Relaxed structures: Fm-3m NaCl(100) on P-3m1 Mg3Sb2(0001)

6 cells of NaCl(100) on 5 of Mg3Sb2(0001), with [01-1] along [1-100]; the film is strained by +0.6% and −3.2% in the plane and +0.7% along its normal. The learned potential PET-MAD placed the film on the substrate, for up to three pairs of terminations. DFT then relaxed up to 6 Å on each side of the interface, with the rest of the substrate held and the rest of the film rigid, and the same atoms of each slab alone.

The interface (42 Cl, 60 Mg, 42 Na and 40 Sb atoms), relaxed in r2SCAN+rVV10:
184
Lattice="0 7.8965 0 -11.3976 -3.9483 0 0 0 60.48" pbc="T T F"
Mg -9.12 -2.626 7.227
Mg -6.841 1.322 7.227
Mg -2.282 1.322 7.227
Mg -4.561 5.27 7.227
Mg -0.002 5.27 7.227
Sb -6.84 -1.31 7.939
Sb -9.12 2.638 7.939
Sb -4.561 2.638 7.939
Sb -0.002 2.638 7.939
Sb -2.281 6.586 7.939
Mg -11.39 -3.945 9.675
Mg -9.11 0.003 9.675
Mg -4.551 0.003 9.675
Mg -6.831 3.952 9.675
Mg -2.272 3.952 9.675
Sb -9.117 -2.633 11.264
Sb -6.838 1.315 11.264
Sb -2.279 1.315 11.264
Sb -4.558 5.263 11.264
Sb 0.001 5.263 11.264
Mg -6.839 -1.316 12.269
Mg -9.118 2.632 12.269
Mg -4.559 2.632 12.269
Mg 0 2.632 12.269
Mg -2.28 6.58 12.269
Mg -9.118 -2.632 14.187
Mg -6.839 1.316 14.187
Mg -2.28 1.316 14.187
Mg -4.559 5.264 14.187
Mg 0 5.264 14.187
Sb -6.839 -1.316 15.192
Sb -9.118 2.632 15.192
Sb -4.559 2.632 15.192
Sb 0 2.632 15.192
Sb -2.28 6.58 15.192
Mg -9.118 0 16.83
Mg -4.559 0 16.83
Mg 0 0 16.83
Mg -6.839 3.948 16.83
Mg -2.28 3.948 16.83
Sb -9.118 -2.632 18.467
Sb -6.839 1.316 18.467
Sb -2.28 1.316 18.467
Sb -4.559 5.264 18.467
Sb 0 5.264 18.467
Mg -6.839 -1.316 19.473
Mg -9.118 2.632 19.473
Mg -4.559 2.632 19.473
Mg 0 2.632 19.473
Mg -2.28 6.58 19.473
Mg -9.118 -2.632 21.39
Mg -6.839 1.316 21.39
Mg -2.28 1.316 21.39
Mg -4.559 5.264 21.39
Mg 0 5.264 21.39
Sb -6.839 -1.316 22.395
Sb -9.118 2.632 22.395
Sb -4.559 2.632 22.395
Sb 0 2.632 22.395
Sb -2.28 6.58 22.395
Mg -9.118 0 24.033
Mg -4.559 0 24.033
Mg 0 0 24.033
Mg -6.839 3.948 24.033
Mg -2.28 3.948 24.033
Sb -9.118 -2.632 25.67
Sb -6.839 1.316 25.67
Sb -2.28 1.316 25.67
Sb -4.559 5.264 25.67
Sb 0 5.264 25.67
Mg -6.839 -1.316 26.676
Mg -9.118 2.632 26.676
Mg -4.559 2.632 26.676
Mg 0 2.632 26.676
Mg -2.28 6.58 26.676
Mg -9.118 -2.632 28.593
Mg -6.839 1.316 28.593
Mg -2.28 1.316 28.593
Mg -4.559 5.264 28.593
Mg 0 5.264 28.593
Sb -11.378 -1.308 29.578
Sb -6.852 -1.319 29.554
Sb -9.138 2.641 29.578
Sb -2.265 6.576 29.552
Sb -4.558 2.597 29.672
Mg -4.554 -0.29 31.046
Mg -9.041 0.146 31.339
Mg -0.091 0.147 31.341
Mg -2.054 4.05 31.282
Mg -7.08 4.062 31.295
Mg -4.57 2.635 32.735
Sb -4.574 5.394 32.943
Sb -9.015 -2.455 32.955
Sb -0.131 5.439 32.953
Sb -7.079 1.515 33.098
Sb -2.065 1.509 33.091
Mg -6.75 -1.111 33.849
Mg -2.395 6.781 33.849
Mg -11.16 -1.054 33.884
Mg -9.384 2.894 33.883
Na -4.577 1.241 36.276
Na -4.576 4.955 36.263
Na -8.376 -2.83 36.428
Cl -10.357 -0.873 36.362
Cl -6.456 -0.906 36.39
Cl -2.696 -0.906 36.388
Na -8.246 1.107 36.447
Na -0.906 1.107 36.446
Cl -10.193 3.076 36.361
Na -0.775 5.067 36.43
Cl -6.489 3.141 36.626
Cl -2.663 3.14 36.623
Cl -8.401 -2.807 39.233
Cl -8.384 1.082 39.221
Cl -4.578 1.086 39.213
Cl -0.772 1.082 39.221
Cl -0.755 5.09 39.233
Na -10.308 -0.863 39.267
Na -6.462 -0.873 39.277
Na -2.694 -0.873 39.277
Na -10.245 3.086 39.267
Na -6.458 3.097 39.295
Na -2.698 3.097 39.294
Cl -4.578 5.087 39.258
Na -8.377 -2.836 42.052
Cl -10.277 -0.862 42.052
Cl -6.478 -0.862 42.052
Cl -2.679 -0.862 42.052
Na -8.377 1.112 42.052
Na -4.578 1.112 42.052
Na -0.779 1.112 42.052
Cl -10.277 3.086 42.052
Cl -6.478 3.086 42.052
Cl -2.679 3.086 42.052
Na -4.578 5.06 42.052
Na -0.779 5.06 42.052
Cl -8.377 -2.836 44.848
Na -10.277 -0.862 44.848
Na -6.478 -0.862 44.848
Na -2.679 -0.862 44.848
Cl -8.377 1.112 44.848
Cl -4.578 1.112 44.848
Cl -0.779 1.112 44.848
Na -10.277 3.086 44.848
Na -6.478 3.086 44.848
Na -2.679 3.086 44.848
Cl -4.578 5.06 44.848
Cl -0.779 5.06 44.848
Na -8.377 -2.836 47.644
Cl -10.277 -0.862 47.644
Cl -6.478 -0.862 47.644
Cl -2.679 -0.862 47.644
Na -8.377 1.112 47.644
Na -4.578 1.112 47.644
Na -0.779 1.112 47.644
Cl -10.277 3.086 47.644
Cl -6.478 3.086 47.644
Cl -2.679 3.086 47.644
Na -4.578 5.06 47.644
Na -0.779 5.06 47.644
Cl -8.373 -2.837 50.426
Cl -8.373 1.112 50.426
Cl -4.574 1.112 50.426
Cl -0.775 1.112 50.426
Cl -4.574 5.06 50.426
Cl -0.775 5.06 50.426
Na -10.266 -0.858 50.456
Na -6.467 -0.858 50.456
Na -2.668 -0.858 50.456
Na -10.266 3.09 50.456
Na -6.467 3.09 50.456
Na -2.668 3.09 50.456
Na -8.374 -2.838 53.177
Na -8.374 1.111 53.177
Na -4.574 1.11 53.177
Na -0.775 1.111 53.177
Na -4.574 5.059 53.177
Na -0.775 5.059 53.177
Cl -10.274 -0.865 53.288
Cl -6.474 -0.865 53.288
Cl -2.675 -0.865 53.288
Cl -10.274 3.083 53.288
Cl -6.474 3.083 53.288
Cl -2.675 3.083 53.288

The strained slab of Fm-3m NaCl(100) alone (42 Cl and 42 Na atoms), relaxed in r2SCAN+rVV10:
84
Lattice="0 7.8965 0 -11.3976 -3.9483 0 0 0 30.24" pbc="T T F"
Cl -10.265 -0.867 6.685
Cl -6.467 -0.868 6.682
Cl -2.668 -0.868 6.689
Cl -10.268 3.082 6.683
Cl -6.47 3.079 6.692
Cl -2.67 3.08 6.688
Na -8.367 -2.844 6.8
Na -8.368 1.108 6.8
Na -4.569 1.107 6.8
Na -0.77 1.108 6.8
Na -4.569 5.054 6.798
Na -0.77 5.054 6.799
Cl -8.373 -2.842 9.543
Na -10.271 -0.869 9.507
Na -6.472 -0.868 9.494
Na -2.673 -0.868 9.509
Cl -8.373 1.105 9.543
Cl -4.573 1.104 9.541
Cl -0.773 1.105 9.542
Na -10.273 3.079 9.501
Na -6.471 3.078 9.512
Na -2.674 3.078 9.503
Cl -4.574 5.053 9.54
Cl -0.773 5.052 9.54
Na -8.373 -2.839 12.322
Cl -10.273 -0.865 12.322
Cl -6.474 -0.865 12.322
Cl -2.674 -0.865 12.322
Na -8.373 1.109 12.322
Na -4.574 1.109 12.322
Na -0.775 1.109 12.322
Cl -10.273 3.083 12.322
Cl -6.474 3.083 12.322
Cl -2.674 3.083 12.322
Na -4.574 5.057 12.322
Na -0.775 5.057 12.322
Cl -8.373 -2.839 15.118
Na -10.273 -0.865 15.118
Na -6.474 -0.865 15.118
Na -2.674 -0.865 15.118
Cl -8.373 1.109 15.118
Cl -4.574 1.109 15.118
Cl -0.775 1.109 15.118
Na -10.273 3.083 15.118
Na -6.474 3.083 15.118
Na -2.674 3.083 15.118
Cl -4.574 5.057 15.118
Cl -0.775 5.057 15.118
Na -8.373 -2.839 17.914
Cl -10.273 -0.865 17.914
Cl -6.474 -0.865 17.914
Cl -2.674 -0.865 17.914
Na -8.373 1.109 17.914
Na -4.574 1.109 17.914
Na -0.775 1.109 17.914
Cl -10.273 3.083 17.914
Cl -6.474 3.083 17.914
Cl -2.674 3.083 17.914
Na -4.574 5.057 17.914
Na -0.775 5.057 17.914
Cl -8.369 -2.84 20.695
Na -10.262 -0.861 20.726
Na -6.463 -0.862 20.726
Na -2.664 -0.862 20.726
Cl -8.369 1.108 20.695
Cl -4.57 1.108 20.695
Cl -0.77 1.108 20.695
Na -10.262 3.087 20.726
Na -6.463 3.087 20.726
Na -2.664 3.087 20.726
Cl -4.57 5.057 20.695
Cl -0.77 5.057 20.695
Na -8.37 -2.841 23.447
Na -8.37 1.107 23.447
Na -4.57 1.107 23.447
Na -0.771 1.107 23.447
Na -4.57 5.055 23.447
Na -0.771 5.055 23.447
Cl -10.27 -0.868 23.558
Cl -6.47 -0.868 23.558
Cl -2.671 -0.868 23.558
Cl -10.27 3.08 23.558
Cl -6.47 3.08 23.558
Cl -2.671 3.08 23.558
